Relaxed structures: Ta2WS5Se

In Ta2WS5Se, one S atom in 20 (site 3 of 3) was replaced by N, P or Te. All runs used one cell of 36 atoms, in which the atoms and the lattice relaxed.

Ta2WS5Se (Cm), relaxed in HSE06+D3(BJ):
{"group": "Cm", "cell": {"a": 5.629, "b": 9.741, "c": 6.188, "beta": 107.69}, "sites": [["S", "2a", 0.2378, 0.5, 0.7446], ["S", "4b", 0.248, 0.1647, 0.7378], ["S", "4b", 0.4226, 0.1644, 0.2624], ["Se", "2a", 0.4201, 0.5, 0.2883], ["Ta", "4b", 0.0023, 0.1669, 0.9994], ["W", "2a", 0.4914, 0, 0.0003]]}

N substituting for S (site 3 of 3) in Ta2WS5Se (Cm), 1 in 20, relaxed in r2SCAN+D3(BJ):
36
Lattice="-4.7217 4.9141 6.1781 -4.7198 -4.9284 6.1914 6.6577 4.912 6.2173" pbc="T T T"
Se -0.858 -0.004 4.468
S -0.88 3.279 4.653
N 1.869 1.562 5.278
Ta -1.936 -1.685 6.15
W -4.682 -0.024 6.144
Ta -4.687 -3.291 6.166
Ta -1.914 1.665 6.162
Ta -4.69 3.288 6.164
Ta 1.073 3.262 6.214
W 3.816 4.889 6.208
S -0.873 -0.01 7.627
S -3.795 -1.618 7.725
S -3.809 1.601 7.715
S -0.923 3.298 7.7
S -3.723 4.92 7.696
S 1.952 4.926 7.747
S 4.775 3.3 7.76
S 1.892 1.612 7.921
Se -2.745 -0.064 10.639
Se 0.039 4.926 10.69
S -5.629 1.596 10.811
S -2.821 3.287 10.808
S 2.861 3.283 10.805
S 2.864 6.517 10.816
S 0.033 8.201 10.839
S 0.036 1.582 10.856
W -6.598 -0.016 12.347
W -3.633 5.006 12.31
Ta -3.729 1.598 12.366
Ta -0.928 3.226 12.381
Ta -0.992 6.638 12.381
S 0.073 4.925 13.847
S -5.646 1.613 13.893
S 0.041 1.601 13.929
S -2.837 3.295 13.908
Se -1.784 4.889 16.833

N substituting for S (site 3 of 3) in Ta2WS5Se (Cm), 1 in 20, relaxed in rVV10:
36
Lattice="-4.7865 4.9784 6.2046 -4.7841 -4.9914 6.2172 6.751 4.9757 6.2459" pbc="T T T"
Se -0.87 -0.001 4.45
S -0.893 3.32 4.653
N 1.907 1.58 5.31
Ta -1.947 -1.702 6.178
W -4.75 -0.015 6.173
W 1.09 0.095 6.164
Ta -1.923 1.674 6.191
Ta 1.079 3.305 6.238
W 3.884 4.944 6.235
S -0.889 -0.013 7.687
S -3.767 4.979 7.732
S -3.846 -1.64 7.768
S -3.852 1.631 7.763
S -0.936 3.341 7.752
S 4.836 3.338 7.824
S 1.979 4.993 7.786
S 1.921 1.639 7.976
Se -2.781 -0.061 10.66
Se 0.036 4.988 10.706
S -5.707 1.625 10.829
S -2.853 3.333 10.843
S 2.903 3.327 10.848
S 0.036 1.602 10.884
S 2.912 6.607 10.855
S 0.027 8.303 10.858
W -6.665 -0.007 12.397
Ta -3.797 1.626 12.418
Ta 1.981 1.64 12.44
Ta -0.931 3.274 12.437
Ta -0.991 6.724 12.441
Ta 1.97 8.295 12.436
S 0.072 4.989 13.93
S -5.725 1.641 13.979
S 0.039 1.621 14.012
S -2.87 3.337 13.981
Se -1.8 4.949 16.891

N substituting for S (site 3 of 3) in Ta2WS5Se (Cm), 1 in 20, relaxed in HSE06+D3(BJ):
36
Lattice="-4.6613 4.8506 5.9305 -4.6572 -4.8582 5.9399 6.5684 4.8458 5.9669" pbc="T T T"
Se -0.856 -0.006 4.231
S -0.879 3.245 4.409
N 1.835 1.535 4.992
Ta -4.621 -3.229 5.92
Ta -1.932 -1.658 5.909
W -4.615 -0.05 5.9
Ta -1.896 1.648 5.917
Ta -4.598 3.279 5.927
Ta 1.07 3.225 5.955
W 3.765 4.832 5.957
S -0.856 -0.005 7.385
S -0.909 3.258 7.446
S -3.741 -1.608 7.5
S -3.773 1.57 7.468
S 4.709 3.253 7.501
S -3.686 4.866 7.485
S 1.927 4.854 7.502
S 1.87 1.593 7.641
Se -2.707 -0.051 10.14
Se 0.058 4.861 10.201
S -5.559 1.573 10.332
S 0.037 1.565 10.347
S -2.788 3.245 10.303
S 2.828 3.229 10.291
S 2.815 6.425 10.326
S 0.044 8.106 10.337
W -3.582 4.944 11.803
W -6.556 -0.02 11.858
Ta -3.674 1.584 11.875
Ta -0.913 3.168 11.876
Ta -0.985 6.566 11.861
S 0.076 4.866 13.342
S -5.571 1.59 13.393
S 0.034 1.586 13.434
S -2.8 3.261 13.407
Se -1.771 4.835 16.08

P substituting for S (site 3 of 3) in Ta2WS5Se (Cm), 1 in 20, relaxed in r2SCAN+D3(BJ):
36
Lattice="-4.7478 4.9358 6.1249 -4.7481 -4.9473 6.1343 6.6813 4.9361 6.1514" pbc="T T T"
Se -0.913 -0.021 4.424
P 1.896 1.581 4.556
S -0.932 3.321 4.628
Ta -4.732 -3.301 6.136
Ta -1.932 -1.677 6.14
W -4.686 -0.015 6.125
Ta -1.913 1.636 6.14
Ta -4.747 3.295 6.135
Ta 1.032 3.3 6.146
W 3.831 4.908 6.148
S -0.89 -0.006 7.621
S -3.821 -1.632 7.691
S -3.813 1.629 7.679
S 1.893 1.606 7.703
S -0.939 3.316 7.664
S 4.782 3.322 7.713
S -3.743 4.939 7.654
S 1.966 4.95 7.683
Se -2.776 -0.005 10.545
Se 0.077 4.933 10.597
S -5.679 1.615 10.733
S 0.028 1.597 10.749
S -2.837 3.281 10.71
S 2.87 3.3 10.73
S 2.877 6.56 10.733
S 0.038 8.258 10.725
W -3.725 4.95 12.217
W -6.628 0.013 12.273
Ta -3.767 1.627 12.285
Ta -0.953 3.248 12.277
Ta -0.951 6.652 12.275
S 0.071 4.937 13.747
S -5.69 1.622 13.817
S 0.022 1.607 13.815
S -2.845 3.315 13.817
Se -1.808 4.92 16.7

P substituting for S (site 3 of 3) in Ta2WS5Se (Cm), 1 in 20, relaxed in rVV10:
36
Lattice="-4.8125 4.9998 6.1665 -4.8127 -5.0142 6.1782 6.7724 5 6.1934" pbc="T T T"
Se -0.928 -0.022 4.429
P 1.929 1.604 4.574
S -0.944 3.36 4.644
Ta -4.809 -3.343 6.181
Ta -1.951 -1.697 6.185
W -4.756 -0.016 6.17
Ta -1.929 1.655 6.186
Ta -4.818 3.333 6.18
Ta 1.037 3.338 6.191
W 3.892 4.967 6.19
S -0.903 -0.007 7.692
S -3.862 1.649 7.745
S -0.951 3.357 7.736
S -3.792 5.004 7.712
S 1.992 5.015 7.744
S -3.872 -1.658 7.757
S 1.923 1.63 7.772
S 4.845 3.361 7.784
Se -2.815 -0.008 10.6
Se 0.079 4.995 10.642
S -5.76 1.634 10.793
S 0.025 1.617 10.809
S -2.876 3.322 10.776
S 2.91 3.339 10.797
S 2.921 6.644 10.8
S 0.04 8.361 10.782
W -3.777 5.021 12.302
W -6.707 0.005 12.36
Ta -3.827 1.646 12.371
Ta -0.963 3.296 12.365
Ta -0.961 6.735 12.359
S -5.772 1.643 13.93
S 0.017 1.629 13.927
S -2.884 3.355 13.923
S 0.07 5 13.859
Se -1.832 4.979 16.798

P substituting for S (site 3 of 3) in Ta2WS5Se (Cm), 1 in 20, relaxed in HSE06+D3(BJ):
36
Lattice="-4.6801 4.8687 5.8877 -4.6783 -4.8688 5.8893 6.5779 4.8666 5.9089" pbc="T T T"
Se -0.912 -0.019 4.201
P 1.858 1.539 4.273
S -0.915 3.287 4.4
Ta -4.658 -3.268 5.893
Ta -1.941 -1.66 5.899
W -4.596 -0.045 5.884
Ta -1.887 1.636 5.903
Ta -4.628 3.311 5.904
Ta 1.039 3.258 5.917
W -1.929 4.872 5.909
W 3.787 4.857 5.908
S -0.886 -0.007 7.378
S -3.788 1.603 7.431
S -0.92 3.281 7.42
S -3.77 -1.627 7.468
S 1.859 1.58 7.459
S 4.718 3.275 7.464
S -3.708 4.89 7.48
S 1.942 4.878 7.451
Se -2.733 -0.007 10.067
Se 0.084 4.881 10.129
S 0.028 1.589 10.248
S 2.82 3.241 10.222
S -2.811 3.255 10.221
S 0.038 8.15 10.247
S -5.597 1.583 10.272
S 2.811 6.47 10.261
W -3.673 4.902 11.734
Ta -3.692 1.617 11.802
Ta -0.939 3.194 11.787
Ta -0.952 6.596 11.792
S -5.602 1.587 13.316
S 0.021 1.604 13.337
S -2.813 3.289 13.326
S 0.075 4.876 13.252
Se -1.8 4.869 15.937

Te substituting for S (site 3 of 3) in Ta2WS5Se (Cm), 1 in 20, relaxed in r2SCAN+D3(BJ):
36
Lattice="-4.777 4.9641 6.2095 -4.7807 -4.9581 6.2015 6.6948 4.9685 6.211" pbc="T T T"
Te 1.901 1.625 4.328
Se -0.954 -0.011 4.514
S -0.975 3.343 4.703
Ta -1.909 -1.675 6.226
W -4.736 0.039 6.211
Ta -1.961 1.664 6.231
Ta 0.933 3.405 6.245
S 1.902 1.613 7.628
S -3.846 -1.612 7.74
S -0.923 0.011 7.722
S -3.778 4.951 7.695
S -3.84 1.645 7.783
S -0.973 3.32 7.772
S 4.779 3.365 7.776
S 1.983 4.988 7.755
Se -2.815 0.042 10.709
Se 0.067 4.946 10.724
S -5.739 1.636 10.882
S 0.006 1.638 10.875
S -2.872 3.292 10.874
S 2.866 3.351 10.897
S 2.869 6.614 10.864
S 0.02 8.338 10.873
W -6.645 0.031 12.428
W -0.917 0.02 12.424
Ta -3.827 1.669 12.438
Ta 1.901 1.669 12.425
Ta -0.963 3.276 12.428
W -3.831 4.863 12.413
Ta -0.843 6.662 12.434
Ta 1.912 8.242 12.421
S 0.052 4.945 13.92
S -5.74 1.638 13.976
S 0.006 1.64 13.974
S -2.864 3.324 13.985
Se -1.852 4.978 16.93

Te substituting for S (site 3 of 3) in Ta2WS5Se (Cm), 1 in 20, relaxed in rVV10:
36
Lattice="-4.8403 5.0309 6.2559 -4.8455 -5.024 6.2461 6.7828 5.037 6.2555" pbc="T T T"
Te 1.926 1.652 4.329
Se -0.969 -0.012 4.52
S -0.984 3.387 4.727
Ta -1.937 -1.69 6.269
W -4.797 0.029 6.254
Ta -1.973 1.685 6.279
Ta 0.951 3.425 6.301
W 3.919 5.039 6.27
S 1.926 1.637 7.725
S -3.897 -1.64 7.808
S -0.939 0.008 7.797
S -3.889 1.667 7.845
S -0.986 3.371 7.847
S 4.849 3.403 7.849
S -3.831 5.021 7.763
S 2.006 5.053 7.821
Se -2.856 0.041 10.773
Se 0.066 5.022 10.783
S -0.003 1.664 10.943
S -2.912 3.345 10.947
S 2.909 6.704 10.936
S 0.02 8.443 10.945
S -5.814 1.658 10.951
S 2.903 3.393 10.955
W -6.742 0.026 12.515
Ta -3.872 1.695 12.53
Ta 1.925 1.696 12.509
Ta -0.977 3.331 12.522
W -3.879 4.949 12.51
Ta -0.884 6.757 12.535
Ta 1.938 8.366 12.511
S 0.054 5.021 14.034
S -5.817 1.66 14.082
S 0.003 1.666 14.086
S -2.904 3.374 14.102
Se -1.882 5.05 17.02

Te substituting for S (site 3 of 3) in Ta2WS5Se (Cm), 1 in 20, relaxed in HSE06+D3(BJ):
36
Lattice="-4.698 4.8892 5.9476 -4.7044 -4.8914 5.9443 6.596 4.8967 5.9556" pbc="T T T"
Te 1.877 1.595 4.098
Se -0.916 -0.011 4.28
S -0.942 3.295 4.455
Ta -4.662 -3.256 5.945
W -4.647 0.06 5.945
Ta -4.67 3.19 5.943
Ta -1.895 -1.674 5.954
Ta -1.949 1.651 5.97
Ta 0.963 3.376 5.995
W 3.741 4.911 5.973
S -0.899 0.002 7.446
S 1.863 1.589 7.402
S -3.725 4.87 7.436
S -3.795 -1.577 7.479
S -3.776 1.621 7.543
S -0.947 3.272 7.499
S 4.708 3.332 7.506
S 1.938 4.922 7.544
Se -2.777 0.032 10.168
Se 0.069 4.868 10.225
S -2.822 3.232 10.333
S 2.838 6.515 10.312
S -5.636 1.609 10.353
S 0.016 1.6 10.379
S 2.823 3.319 10.358
S 0.013 8.218 10.379
W -6.548 0.041 11.907
Ta -3.737 1.622 11.918
Ta -0.988 3.22 11.916
W -3.723 4.777 11.907
Ta -0.83 6.551 11.938
S -5.64 1.615 13.447
S 0.03 1.602 13.435
S 0.069 4.858 13.409
S -2.817 3.256 13.493
Se -1.816 4.891 16.146
